Relaxed point defects in Cu5Ga9Se16 (P-4m2)

Each is one defect in a periodic cell, named by the atoms that it adds and removes. Nearby atoms may have rearranged, and its site needn't be the most stable one. Unless it was free, the lattice is the bulk crystal's, which may come from another functional.

One Se vacancy (Cu10Ga18Se31, charge +2), relaxed in r2SCAN:
59
Lattice="7.7956 7.7956 0 -7.7956 7.7956 0 0 0 11.236" pbc="T T T"
Cu -7.712 7.838 0.045
Cu 0.075 7.765 0.04
Se -0.018 2.137 1.244
Se -0.018 5.671 1.241
Se -3.904 5.918 1.342
Se 3.958 5.944 1.253
Se -3.839 9.647 1.253
Se 3.892 9.673 1.34
Se 0.033 9.838 1.281
Se 0.035 13.555 1.28
Ga 1.868 6.419 2.343
Ga -5.931 9.161 2.336
Ga -1.885 1.944 2.776
Ga -1.883 5.855 2.776
Ga -1.837 9.738 2.761
Ga 1.89 9.859 2.793
Ga 1.89 13.525 2.795
Ga -1.835 13.651 2.761
Se -1.902 3.899 4.214
Se -5.851 7.735 4.216
Se -1.969 7.799 4.21
Se 5.826 7.795 4.209
Se 1.946 7.854 4.216
Se -2.063 11.694 4.182
Se 1.915 11.692 4.346
Cu -3.825 3.899 5.603
Cu -3.885 7.756 5.599
Cu -0.002 7.844 5.593
Cu 3.911 7.839 5.6
Cu -0.129 11.694 5.597
Cu -0.003 15.544 5.592
Cu -0.412 3.897 5.991
Cu -3.488 11.697 5.999
Se -0.004 1.883 7.032
Se -3.903 5.835 6.996
Se -0.002 5.912 7.031
Se 3.888 5.915 7.011
Se -3.91 9.681 7.007
Se -0.02 9.767 7.023
Se 3.893 9.759 6.997
Se -0.019 13.621 7.022
Ga -5.845 5.902 8.467
Ga -1.979 5.948 8.485
Ga 1.951 5.927 8.488
Ga 5.84 5.964 8.497
Ga -1.96 9.631 8.495
Ga 5.816 9.643 8.487
Ga -5.846 9.668 8.487
Ga 1.951 9.692 8.467
Se -1.876 3.897 9.89
Se 1.775 3.899 9.922
Se -5.729 7.782 9.941
Se 2.063 7.813 9.943
Se -1.873 11.695 9.892
Se 1.796 11.695 9.942
Se -2.011 7.784 10.018
Se 5.789 7.81 10.022
Ga 3.856 3.897 11.158
Ga 3.878 11.694 11.202

One Se vacancy (Cu10Ga18Se31, charge -2), relaxed in r2SCAN:
59
Lattice="7.7956 7.7956 0 -7.7956 7.7956 0 0 0 11.236" pbc="T T T"
Se 0.045 9.782 1.243
Se 0.046 13.603 1.242
Se 0.08 2.04 1.32
Se 0.081 5.754 1.319
Se -3.855 5.947 1.309
Se 3.941 9.646 1.308
Se 3.958 5.984 1.413
Se -3.84 9.612 1.408
Ga 1.9 9.75 2.743
Ga 1.9 13.636 2.743
Ga -1.814 1.953 2.767
Ga -1.813 5.841 2.765
Ga 1.983 5.853 2.805
Ga -5.812 9.738 2.804
Ga -1.844 9.752 2.755
Ga -1.841 13.635 2.756
Se -2.017 3.898 4.221
Se -1.918 7.786 4.234
Se 5.878 7.805 4.236
Se -1.873 11.693 4.238
Se 1.949 11.693 4.224
Se 1.959 3.898 4.276
Se -5.839 7.758 4.251
Se 1.956 7.833 4.252
Cu -0.056 3.898 5.559
Cu -3.864 7.761 5.605
Cu 3.932 7.831 5.606
Cu -3.823 11.694 5.598
Cu 0.026 7.84 5.668
Cu 0.049 11.693 5.678
Cu 3.876 11.693 5.655
Cu 0.028 15.547 5.669
Se 3.918 5.852 6.948
Se -3.877 9.74 6.947
Se -0.043 1.973 6.959
Se -0.042 5.822 6.959
Se -3.921 5.853 7.027
Se 3.875 9.738 7.028
Se 0.002 9.762 7.102
Se 0.004 13.624 7.102
Ga 1.95 2.525 8.385
Ga 1.952 5.271 8.388
Ga -1.941 5.946 8.446
Ga 5.855 9.646 8.447
Ga 5.78 5.857 8.51
Ga -5.833 6.1 8.54
Ga 1.961 9.491 8.54
Ga -2.017 9.734 8.511
Se 2.029 7.445 9.836
Se -5.768 8.147 9.835
Se -1.811 3.897 9.875
Se -2.135 11.694 9.945
Se 1.889 11.692 9.928
Se -2.045 7.794 9.961
Se 5.752 7.796 9.96
Ga 3.156 3.905 11.143
Ga -3.859 3.899 11.221
Cu 0.07 7.739 11.159
Cu -7.725 7.851 11.159

One Se vacancy (Cu10Ga18Se31, charge -1, atomic moments summing to 0.7 μB), loosely relaxed in r2SCAN:
59
Lattice="7.7956 7.7956 0 -7.7956 7.7956 0 0 0 11.236" pbc="T T T"
Se 0.049 2.045 1.292
Se 0.049 5.75 1.292
Se -3.865 5.933 1.309
Se 3.931 9.658 1.309
Se 0.034 9.81 1.254
Se 0.034 13.577 1.254
Se 3.917 5.939 1.356
Se -3.879 9.656 1.354
Ga 1.896 9.75 2.75
Ga -1.855 9.773 2.745
Ga -1.854 13.615 2.746
Ga -1.834 1.961 2.76
Ga 1.933 1.965 2.782
Ga -1.833 5.835 2.76
Ga 1.932 5.832 2.782
Ga 1.896 13.637 2.75
Se -2.011 3.898 4.226
Se -5.836 7.785 4.236
Se -1.935 7.799 4.221
Se 1.96 7.807 4.236
Se 5.861 7.793 4.222
Se -1.91 11.694 4.246
Se 1.945 11.693 4.227
Se 1.952 3.898 4.271
Cu -0.055 3.898 5.578
Cu -7.773 7.79 5.649
Cu -3.874 7.781 5.616
Cu 0.022 7.8 5.649
Cu 3.921 7.81 5.617
Cu -3.845 11.693 5.622
Cu 3.876 11.693 5.646
Cu 0.033 11.693 5.656
Se -0.02 1.985 6.99
Se -0.02 5.81 6.991
Se 3.894 5.835 6.997
Se -3.909 5.855 7.012
Se 3.886 9.736 7.013
Se -3.902 9.756 6.996
Se 0.008 9.752 7.064
Se 0.009 13.635 7.064
Ga 1.949 2.373 8.506
Ga 1.95 5.421 8.507
Ga -1.947 5.937 8.457
Ga 5.811 5.895 8.486
Ga -5.827 6.058 8.511
Ga 1.968 9.533 8.512
Ga -1.985 9.696 8.486
Ga 5.848 9.655 8.457
Se -1.807 3.898 9.887
Se 2.014 7.547 9.893
Se -5.782 8.044 9.893
Se -1.951 11.693 9.92
Se 1.864 11.694 9.912
Se -2.06 7.793 9.965
Se 5.735 7.798 9.964
Ga 3.549 3.901 11.05
Ga -3.871 3.898 11.201
Cu -7.765 7.82 11.19
Cu 0.031 7.771 11.19

One Cu vacancy (Cu9Ga18Se32, charge -1), relaxed in r2SCAN:
59
Lattice="7.7956 7.7956 0 -7.7956 7.7956 0 0 0 11.236" pbc="T T T"
Se 0.013 2.022 1.285
Se 0.014 5.778 1.283
Se -3.884 5.928 1.343
Se 3.911 5.939 1.325
Se -3.883 9.655 1.327
Se 3.911 9.667 1.343
Se 0.009 9.823 1.303
Se 0.01 13.566 1.303
Ga -1.846 1.949 2.786
Ga 1.884 2.014 2.789
Ga -1.844 5.849 2.786
Ga 1.883 5.785 2.79
Ga -1.863 9.807 2.811
Ga 1.88 9.753 2.79
Ga -1.864 13.582 2.809
Ga 1.881 13.637 2.789
Se -1.948 3.899 4.25
Se -5.818 7.813 4.222
Se -1.968 7.805 4.233
Se 1.98 7.782 4.222
Se 5.828 7.787 4.234
Se 2.069 3.899 4.267
Se -2.105 11.696 4.292
Se 1.91 11.695 4.266
Cu 0.075 3.906 5.537
Cu -3.898 3.899 5.6
Cu -7.766 7.801 5.619
Cu 0.03 7.797 5.616
Cu -0.095 11.695 5.562
Cu 3.918 7.726 5.691
Cu -3.884 7.863 5.686
Se 0.015 1.981 7.006
Se 3.904 5.726 6.96
Se -3.9 5.849 6.979
Se 0.014 5.824 7.008
Se 3.897 9.744 6.978
Se -0.009 9.766 7.015
Se -3.893 9.862 6.958
Se -0.01 13.624 7.014
Ga -1.951 5.937 8.445
Ga 2.013 5.918 8.437
Ga 5.789 5.928 8.437
Ga -5.783 9.676 8.438
Ga -2.007 9.666 8.435
Ga 5.846 9.658 8.444
Ga -5.84 5.92 8.454
Ga 1.957 9.673 8.454
Se -1.864 3.899 9.882
Se 1.831 3.9 9.932
Se -5.793 7.797 9.928
Se -2.081 7.798 9.946
Se 2.003 7.796 9.929
Se 5.715 7.797 9.947
Se -1.853 11.694 9.899
Se 1.83 11.694 9.928
Ga -3.895 3.899 11.226
Cu -0.023 7.805 11.211
Cu 7.773 7.791 11.212
Ga -3.893 11.695 11.228

One Ga vacancy (Cu10Ga17Se32, charge -3), relaxed in r2SCAN:
59
Lattice="7.7956 7.7956 0 -7.7956 7.7956 0 0 0 11.236" pbc="T T T"
Se 0.066 2.018 1.296
Se 0.066 5.778 1.295
Se -3.878 5.946 1.32
Se 3.93 5.896 1.321
Se 3.917 9.646 1.319
Se -3.865 9.699 1.321
Se -0.009 9.811 1.316
Se -0.009 13.576 1.316
Ga 2.035 5.841 2.729
Ga 5.814 5.84 2.739
Ga -5.76 9.752 2.729
Ga -1.982 9.752 2.739
Ga -1.816 1.938 2.752
Ga -1.816 5.858 2.752
Ga 1.878 9.742 2.764
Ga 1.878 13.646 2.765
Se -1.962 3.898 4.208
Se 1.942 3.898 4.237
Se -5.828 7.785 4.234
Se -1.95 7.784 4.235
Se 1.969 7.807 4.235
Se 5.845 7.807 4.236
Se -1.939 11.694 4.25
Se 1.953 11.694 4.235
Cu -3.88 3.898 5.605
Cu -0.004 3.898 5.595
Cu -7.772 7.796 5.608
Cu -3.878 7.779 5.637
Cu 0.024 7.796 5.608
Cu 3.918 7.812 5.638
Cu -3.891 11.693 5.606
Cu 0.012 11.693 5.626
Se -0.014 1.953 6.989
Se -3.907 5.823 7.018
Se -0.014 5.843 6.989
Se 3.891 5.852 6.984
Se -3.905 9.74 6.984
Se -0.009 9.744 7.01
Se 3.888 9.768 7.018
Se -0.008 13.643 7.01
Ga 1.95 2.006 8.492
Ga 1.95 5.79 8.492
Ga -5.867 5.936 8.477
Ga -1.942 5.953 8.469
Ga 5.853 9.638 8.469
Ga 1.928 9.654 8.477
Ga -1.972 9.8 8.509
Ga -1.972 13.588 8.508
Se -1.872 3.898 9.901
Se 1.842 3.898 9.907
Se -5.791 7.831 9.912
Se -2.073 7.827 9.938
Se 2.003 7.76 9.913
Se 5.722 7.764 9.938
Se -1.953 11.695 9.915
Se 1.803 11.693 9.947
Cu -0.015 7.798 11.21
Cu 7.781 7.793 11.209
Ga 3.885 11.694 11.231

One interstitial Se atom (Cu10Ga18Se33, charge -2), loosely relaxed in r2SCAN:
61
Lattice="7.7956 7.7956 0 -7.7956 7.7956 0 0 0 11.236" pbc="T T T"
Ga 3.853 11.617 0.001
Se -4.522 9.042 0.746
Se -0.234 2.015 1.224
Se 0.038 5.724 1.277
Se -3.891 5.866 1.291
Se 3.919 9.558 1.286
Se 0.14 9.771 1.289
Se -0.056 13.54 1.309
Se 3.959 6.276 1.459
Se -3.342 10.769 2.042
Ga 1.736 1.791 2.535
Ga -1.86 5.778 2.75
Ga 1.865 13.589 2.735
Ga 1.928 5.808 2.774
Ga 1.981 9.661 2.756
Ga 5.833 9.726 2.819
Ga 5.915 5.925 2.885
Ga -1.484 9.741 3.029
Se 1.888 3.778 4.138
Se -2.02 3.875 4.236
Se -1.951 7.692 4.231
Se -5.845 7.755 4.171
Se 1.966 11.634 4.196
Se 1.935 7.756 4.271
Se 5.87 7.869 4.336
Se -1.829 11.84 4.421
Cu -0.011 3.872 5.526
Cu -3.94 11.649 5.517
Cu -7.717 7.786 5.623
Cu -3.9 7.78 5.596
Cu -0.017 7.76 5.634
Cu 3.898 7.778 5.642
Cu 3.867 11.683 5.635
Cu 0.145 11.677 5.722
Se -0.091 1.945 6.936
Se 3.808 5.789 6.933
Se -3.968 5.836 6.989
Se -0.1 5.787 6.95
Se -3.961 9.723 6.961
Se -0.05 9.703 7.014
Se 3.822 9.734 6.992
Se -0.028 13.643 6.987
Ga 1.849 1.886 8.42
Ga -2.026 5.896 8.444
Ga 1.849 5.851 8.396
Ga 5.763 5.858 8.381
Ga 5.781 9.634 8.422
Ga 1.897 9.629 8.474
Ga -2.042 9.674 8.452
Ga 1.884 13.63 8.467
Se 1.775 3.884 9.805
Se -1.846 11.692 9.825
Se -1.9 3.863 9.852
Se -5.96 7.748 9.883
Se 1.939 7.719 9.888
Se 5.62 7.734 9.877
Se -2.106 7.777 9.935
Se 1.795 11.631 9.908
Ga 3.841 4.141 11.209
Cu -0.055 7.747 11.229
Cu 7.614 7.75 11.209

One interstitial Se atom (Cu10Ga18Se33, charge -1, atomic moments summing to 0.7 μB), loosely relaxed in r2SCAN:
61
Lattice="7.7956 7.7956 0 -7.7956 7.7956 0 0 0 11.236" pbc="T T T"
Se -4.586 9.041 0.657
Se -0.248 2.033 1.228
Se 0.014 5.74 1.268
Se -3.894 5.852 1.306
Se 3.912 9.568 1.282
Se 0.146 9.781 1.277
Se -0.054 13.538 1.289
Se 3.91 6.16 1.36
Se -3.4 10.633 2.105
Ga 1.719 1.803 2.534
Ga 1.855 13.581 2.735
Ga -1.86 5.788 2.756
Ga 1.898 5.796 2.761
Ga 5.896 5.897 2.829
Ga 1.984 9.674 2.76
Ga 5.821 9.743 2.821
Ga -1.43 9.741 3.03
Se 1.863 3.792 4.151
Se -1.953 7.719 4.243
Se 1.945 7.748 4.247
Se -5.855 7.762 4.151
Se 1.959 11.639 4.207
Se -2.023 3.888 4.253
Se 5.837 7.835 4.295
Se -1.844 11.814 4.405
Cu 3.84 3.863 5.514
Cu -0.024 3.878 5.555
Cu -7.747 7.806 5.601
Cu -3.922 7.812 5.587
Cu 0.002 7.755 5.629
Cu 3.889 7.768 5.647
Cu 3.862 11.693 5.642
Cu 0.127 11.694 5.717
Se 3.829 5.785 6.948
Se -0.054 1.956 6.974
Se -0.063 5.794 6.98
Se -3.951 5.859 6.975
Se -3.954 9.743 6.974
Se -0.033 9.712 7.008
Se 3.839 9.735 6.979
Se -0.023 13.653 6.995
Ga -2.009 5.894 8.438
Ga 1.889 5.881 8.426
Ga 5.773 5.876 8.405
Ga -2.016 9.645 8.439
Ga 5.789 9.638 8.425
Ga 1.912 13.638 8.448
Ga 1.89 1.91 8.452
Ga 1.916 9.642 8.465
Se -1.844 11.671 9.847
Se -1.884 3.866 9.854
Se 1.826 3.92 9.888
Se 5.599 7.749 9.893
Se -6.01 7.755 9.878
Se -2.115 7.767 9.933
Se 1.946 7.754 9.905
Se 1.805 11.651 9.91
Ga 3.916 4.011 11.227
Cu -0.06 7.759 11.214
Cu 7.584 7.766 11.233
Ga 3.877 11.625 11.222

One interstitial Cu atom (Cu11Ga18Se32, charge +1), relaxed in r2SCAN:
61
Lattice="7.7956 7.7956 0 -7.7956 7.7956 0 0 0 11.236" pbc="T T T"
Cu 0.097 7.798 0.057
Cu 7.69 7.797 0.063
Se -0.001 2.05 1.279
Se 0.029 5.75 1.277
Se 3.914 5.947 1.328
Se 3.911 9.643 1.329
Se 0.029 9.844 1.275
Se 0 13.542 1.278
Se -3.893 5.877 1.372
Se -3.889 9.715 1.375
Ga -1.866 1.959 2.778
Ga 1.831 1.962 2.797
Ga -1.803 5.834 2.799
Ga 1.898 5.835 2.773
Ga -1.799 9.755 2.802
Ga 1.895 9.755 2.773
Ga -1.864 13.632 2.778
Ga 1.83 13.629 2.799
Se -5.831 7.796 4.228
Se -1.951 7.794 4.228
Se 1.979 7.794 4.222
Se 5.834 7.795 4.227
Se -1.961 11.696 4.25
Se -1.96 3.895 4.25
Se 1.948 3.9 4.251
Se 1.948 11.69 4.25
Cu -3.891 3.906 5.613
Cu 0.002 3.888 5.606
Cu -7.776 7.795 5.615
Cu -3.877 7.795 5.62
Cu 0.038 7.795 5.609
Cu 3.919 7.795 5.642
Cu -3.891 11.685 5.615
Cu 0.002 11.702 5.606
Se -0.01 1.958 7.015
Se -3.9 5.849 6.99
Se 0.009 5.83 6.998
Se 3.898 5.829 6.985
Se -3.9 9.74 6.99
Se 0.01 9.761 6.998
Se 3.898 9.761 6.983
Se -0.011 13.632 7.015
Ga -5.838 5.87 8.443
Ga -1.953 5.88 8.429
Ga -5.838 9.718 8.443
Ga -1.953 9.71 8.428
Ga 1.966 5.924 8.457
Ga 5.824 5.938 8.465
Ga 1.967 9.667 8.457
Ga 5.824 9.651 8.464
Se -1.854 3.894 9.896
Se 1.818 3.904 9.932
Se -5.929 7.794 9.909
Se -1.905 7.796 9.906
Se 2.052 7.796 9.933
Se -1.856 11.696 9.897
Se 1.82 11.686 9.935
Se 5.691 7.795 9.97
Ga 3.896 3.934 11.201
Cu -3.909 7.8 11.152
Ga 3.898 11.656 11.202

One interstitial Ga atom (Cu10Ga19Se32, charge +3), loosely relaxed in r2SCAN:
61
Lattice="7.7956 7.7956 0 -7.7956 7.7956 0 0 0 11.236" pbc="T T T"
Cu 0.124 7.796 0.108
Cu 7.669 7.796 0.112
Se -0.023 2.066 1.279
Se 0.045 5.729 1.262
Se 3.91 5.943 1.322
Se 3.909 9.646 1.322
Se 0.045 9.863 1.263
Se -0.023 13.526 1.278
Se -3.902 5.868 1.388
Se -3.903 9.724 1.39
Ga -1.888 1.955 2.786
Ga 1.74 1.954 2.847
Ga -1.713 5.841 2.841
Ga 1.906 5.837 2.772
Ga -1.713 9.749 2.843
Ga 1.906 9.753 2.773
Ga -1.887 13.636 2.786
Ga 1.742 13.637 2.844
Se -1.949 7.795 4.24
Se 1.984 7.795 4.218
Se 5.825 7.796 4.23
Se -1.968 3.898 4.253
Se 1.964 3.899 4.253
Se -5.845 7.795 4.25
Se -1.968 11.693 4.253
Se 1.964 11.692 4.252
Cu -3.887 3.903 5.629
Cu 0.01 3.894 5.595
Cu -3.878 7.795 5.611
Cu 0.047 7.795 5.595
Cu 3.916 7.795 5.642
Cu 7.794 7.795 5.618
Cu -3.887 11.688 5.632
Cu 0.009 11.698 5.594
Se -0.009 1.959 7.011
Se 0.018 5.837 6.987
Se 3.902 5.834 6.984
Se -3.904 5.858 6.984
Se -3.904 9.732 6.984
Se 0.018 9.754 6.987
Se 3.901 9.757 6.983
Se -0.01 13.632 7.012
Ga 1.955 2.005 8.416
Ga -1.949 5.798 8.381
Ga 1.976 5.941 8.45
Ga 1.976 9.65 8.448
Ga -1.949 9.792 8.381
Ga 1.955 13.585 8.415
Ga 5.822 5.948 8.459
Ga 5.823 9.642 8.457
Se -1.842 3.886 9.901
Se 1.802 3.924 9.941
Se -5.973 7.795 9.908
Se -1.847 7.795 9.884
Se 2.047 7.796 9.944
Se -1.842 11.704 9.902
Se 1.803 11.666 9.942
Se 5.702 7.796 9.976
Ga -3.897 7.797 11.111
Ga 3.895 3.971 11.163
Ga 3.895 11.618 11.163

One interstitial Ga atom (Cu10Ga19Se32, charge +1), loosely relaxed in r2SCAN:
61
Lattice="7.7956 7.7956 0 -7.7956 7.7956 0 0 0 11.236" pbc="T T T"
Ga 3.63 3.9 0.286
Ga 1.181 3.899 0.743
Se -3.876 5.944 1.317
Se 3.921 9.652 1.316
Se 0.062 9.835 1.276
Se 0.062 13.557 1.276
Se 0.072 1.811 1.371
Se 0.073 5.987 1.371
Se 4.017 6.076 1.391
Se -3.78 9.519 1.39
Ga -1.922 1.97 2.804
Ga -1.922 5.831 2.804
Ga -1.785 9.741 2.792
Ga 1.91 9.781 2.782
Ga -1.784 13.65 2.793
Ga 1.909 13.611 2.782
Ga 2.073 5.94 2.881
Ga -5.722 9.654 2.881
Se -1.938 3.9 4.24
Se 1.964 3.899 4.229
Se -1.922 7.784 4.235
Se 5.872 7.813 4.235
Se -1.924 11.695 4.235
Se -5.809 7.717 4.312
Se 1.988 7.879 4.311
Se 1.945 11.696 4.263
Cu -3.883 3.9 5.591
Cu 0.03 3.901 5.604
Cu -3.867 11.696 5.584
Cu 0.006 11.696 5.64
Cu -3.826 7.751 5.657
Cu 3.97 7.845 5.658
Cu 0.012 7.892 5.652
Cu 0.011 15.502 5.652
Se -0.075 1.922 6.923
Se -0.075 5.879 6.923
Se 3.93 5.854 6.942
Se -3.866 9.742 6.942
Se -3.903 5.807 7.013
Se 3.894 9.788 7.013
Se -0.044 9.798 7.089
Se -0.044 13.595 7.089
Ga 1.914 6.007 8.276
Ga -5.881 9.59 8.276
Ga -5.846 5.897 8.479
Ga -1.964 5.94 8.468
Ga 5.773 5.87 8.547
Ga -2.022 9.727 8.547
Ga 1.951 9.699 8.479
Ga 5.832 9.657 8.47
Se 1.782 3.901 9.514
Se -1.843 3.901 9.916
Se -5.74 7.832 9.885
Se 2.055 7.765 9.885
Se -2.091 7.793 9.978
Se 5.705 7.803 9.979
Se -2.066 11.696 10.038
Se 1.81 11.696 9.963
Cu 0.015 7.914 11.065
Cu 0.015 15.476 11.064
Ga -3.897 3.9 11.218

Se in place of one Cu atom (Cu9Ga18Se33, charge +3), loosely relaxed in r2SCAN:
60
Lattice="7.7956 7.7956 0 -7.7956 7.7956 0 0 0 11.236" pbc="T T T"
Ga 3.904 3.907 0
Se 0.015 5.773 1.308
Se -3.881 5.923 1.334
Se 3.915 5.936 1.341
Se -3.885 9.668 1.333
Se 3.916 9.661 1.343
Se 0.015 9.812 1.308
Se 0.032 2.388 1.365
Se 0.035 13.201 1.371
Ga -1.884 2.013 2.803
Ga 1.931 2.028 2.81
Ga -1.873 5.845 2.804
Ga 1.902 5.842 2.801
Ga -1.876 9.747 2.8
Ga 1.902 9.75 2.8
Ga -1.888 13.583 2.805
Ga 1.939 13.57 2.813
Se -5.859 7.799 4.171
Se -1.961 7.798 4.244
Se 1.96 7.797 4.24
Se 5.881 7.798 4.183
Se -1.957 3.924 4.291
Se 1.946 3.931 4.303
Se -1.955 11.668 4.289
Se 1.945 11.664 4.301
Cu -3.891 3.902 5.634
Cu -7.757 7.796 5.598
Cu -3.918 7.797 5.584
Cu 0.02 7.796 5.619
Cu 3.946 7.795 5.559
Cu -3.888 11.685 5.634
Cu -0.003 3.918 5.66
Cu -0.003 11.674 5.66
Se 3.864 5.853 6.949
Se 0 1.942 7.014
Se -3.884 5.86 6.975
Se -0.009 5.856 7.031
Se -3.882 9.731 6.98
Se -0.008 9.738 7.032
Se 3.863 9.737 6.95
Se 0.003 13.65 7.014
Ga 1.981 2.029 8.414
Ga 5.793 5.811 8.38
Ga 5.792 9.79 8.382
Ga 1.983 13.567 8.414
Ga -1.962 5.934 8.476
Ga 1.954 5.919 8.461
Ga -1.959 9.662 8.48
Ga 1.954 9.673 8.463
Se 5.51 7.799 9.816
Se -1.847 3.907 9.901
Se -5.621 7.797 9.859
Se 2.058 7.795 9.948
Se -1.849 11.693 9.9
Se 1.81 3.929 9.952
Se -2.121 7.796 9.99
Se 1.808 11.665 9.952
Se -0.025 15.557 10.909
Cu -0.001 7.793 11.224
Ga 3.902 11.686 11.233

Se in place of one Cu atom (Cu9Ga18Se33, charge +1), relaxed in r2SCAN:
60
Lattice="7.7956 7.7956 0 -7.7956 7.7956 0 0 0 11.236" pbc="T T T"
Se 7.132 7.794 0.493
Se 0.034 5.763 1.274
Se -3.854 5.947 1.303
Se 3.917 5.925 1.328
Se -3.852 9.645 1.302
Se 3.916 9.668 1.328
Se 0.034 9.824 1.273
Se 0.024 2.313 1.376
Se 0.027 13.274 1.379
Ga -1.908 2.009 2.822
Ga 1.992 1.998 2.792
Ga -1.837 5.836 2.773
Ga 1.898 5.839 2.767
Ga -1.837 9.756 2.773
Ga 1.897 9.752 2.767
Ga -1.906 13.583 2.822
Ga 1.992 13.592 2.795
Se -5.841 7.796 4.183
Se -1.944 7.796 4.205
Se 1.978 7.795 4.21
Se 5.877 7.796 4.202
Se -1.964 3.933 4.282
Se 1.957 3.916 4.263
Se -1.965 11.66 4.283
Se 1.958 11.674 4.266
Cu 0.008 3.902 5.618
Cu 3.898 3.902 5.629
Cu -7.755 7.797 5.626
Cu -3.88 7.797 5.587
Cu 0.034 7.797 5.6
Cu 3.939 7.796 5.581
Cu 0.008 11.692 5.619
Cu 3.9 11.69 5.63
Se 0.033 1.957 7.006
Se -3.876 5.847 6.955
Se 0.006 5.843 7.001
Se 3.889 5.851 6.959
Se -3.876 9.746 6.955
Se 3.889 9.741 6.959
Se 0.006 9.75 7.001
Se 0.033 13.637 7.007
Ga 5.847 5.865 8.387
Ga -1.957 5.952 8.439
Ga -1.956 9.641 8.441
Ga 5.847 9.73 8.387
Ga 1.957 5.911 8.451
Ga -5.78 5.954 8.453
Ga -5.781 9.638 8.452
Ga 1.957 9.683 8.451
Se 5.415 7.798 9.819
Se -1.848 3.906 9.871
Se 1.851 3.888 9.903
Se -5.641 7.796 9.882
Se 1.995 7.796 9.922
Se -1.848 11.688 9.871
Se 1.85 11.705 9.904
Se -2.056 7.796 9.961
Ga -3.89 3.901 11.204
Cu -0.013 7.793 11.207
Ga -3.889 11.692 11.204

Se in place of one Ga atom (Cu10Ga17Se33, charge +1), loosely relaxed in r2SCAN:
60
Lattice="7.7956 7.7956 0 -7.7956 7.7956 0 0 0 11.236" pbc="T T T"
Ga 3.877 11.688 0.002
Se -0.072 2.064 1.135
Se -3.769 9.583 1.121
Se 0.013 5.756 1.271
Se -3.901 5.929 1.339
Se 3.893 5.919 1.329
Se 3.879 9.631 1.309
Se 0.022 9.825 1.257
Se 0.031 13.576 1.286
Ga -1.919 1.969 2.75
Ga -1.858 9.749 2.724
Ga -1.863 13.622 2.749
Se 1.796 2.025 2.762
Ga -1.862 5.832 2.756
Ga 1.864 5.891 2.763
Ga 1.867 9.759 2.77
Ga 1.885 13.578 2.8
Se -1.944 3.893 4.232
Se -1.963 7.798 4.194
Se 1.978 7.818 4.231
Se 5.865 7.801 4.191
Se -1.986 11.681 4.213
Se 1.936 11.658 4.271
Se 1.94 4.054 4.377
Se -5.782 7.633 4.369
Cu -7.76 7.77 5.624
Cu 0.017 7.814 5.587
Cu 3.947 7.829 5.607
Cu -0.031 11.67 5.599
Cu 3.919 11.666 5.599
Cu -0.018 3.93 5.668
Cu 3.925 3.924 5.659
Cu -3.821 7.757 5.694
Se -0.018 1.951 7.024
Se -3.903 5.797 7.001
Se -0.022 5.879 7.035
Se 3.884 5.878 6.978
Se 3.893 9.75 6.997
Se -3.885 9.751 7.008
Se -0.005 9.751 7.019
Se -0.025 13.605 7.013
Ga -5.853 5.903 8.46
Ga -1.979 5.925 8.492
Ga 1.953 5.935 8.468
Ga 5.82 5.932 8.459
Ga -5.84 9.674 8.463
Ga -1.946 9.665 8.484
Ga 1.954 9.671 8.475
Ga 5.814 9.666 8.477
Se -1.869 3.893 9.922
Se 1.829 3.904 9.912
Se -5.794 7.786 9.928
Se -1.84 11.712 9.88
Se 1.817 11.691 9.933
Se -2.081 7.799 9.988
Se 2.026 7.798 9.954
Se 5.688 7.795 9.965
Cu -0.004 7.79 11.21
Cu 7.754 7.803 11.204
Ga -3.881 11.705 11.184

Cu in place of one Se atom (Cu11Ga18Se31, charge +1), relaxed in r2SCAN:
60
Lattice="7.7956 7.7956 0 -7.7956 7.7956 0 0 0 11.236" pbc="T T T"
Ga 3.882 3.898 0.004
Se 0.044 2.013 1.281
Se 0.044 5.783 1.283
Se -3.877 5.948 1.31
Se 3.85 5.927 1.346
Se 3.92 9.643 1.311
Se -3.946 9.666 1.347
Se -0.001 9.835 1.275
Se -0.002 13.551 1.275
Ga -1.841 1.933 2.733
Ga -1.842 5.863 2.733
Ga -1.896 9.74 2.737
Ga 1.886 9.755 2.743
Ga -1.896 13.647 2.737
Ga 1.885 13.633 2.743
Ga 1.865 2.09 2.868
Ga 1.866 5.705 2.868
Se -1.894 3.898 4.186
Se -5.846 7.797 4.212
Se -1.972 7.798 4.206
Se 1.949 7.795 4.21
Se 5.823 7.795 4.206
Se -2.002 11.693 4.205
Se 1.952 11.694 4.239
Cu 1.942 3.897 4.455
Cu -3.846 3.897 5.556
Cu -3.913 7.75 5.593
Cu 3.882 7.84 5.592
Cu 0.02 7.856 5.575
Cu -0.018 11.694 5.578
Cu 0.019 15.532 5.575
Cu -0.19 3.897 5.799
Cu -3.747 11.694 5.762
Se 0.017 1.9 6.999
Se -3.9 5.822 6.968
Se 0.016 5.896 6.999
Se 3.866 5.885 6.965
Se -3.928 9.706 6.965
Se -0.009 9.773 7.008
Se 3.896 9.768 6.968
Se -0.009 13.615 7.007
Ga -1.975 5.917 8.447
Ga 5.82 9.675 8.447
Ga -5.834 5.905 8.457
Ga 1.955 5.914 8.488
Ga 5.837 5.931 8.458
Ga -5.839 9.678 8.488
Ga -1.958 9.662 8.46
Ga 1.962 9.687 8.457
Se -1.849 3.898 9.883
Se 1.806 3.898 9.929
Se -5.762 7.786 9.936
Se 2.035 7.806 9.937
Se -1.886 11.695 9.886
Se 1.831 11.694 9.932
Se -2.059 7.781 9.952
Se 5.737 7.811 9.95
Ga -3.889 3.898 11.228
Cu 0 7.806 11.206
Cu -0.001 15.58 11.206
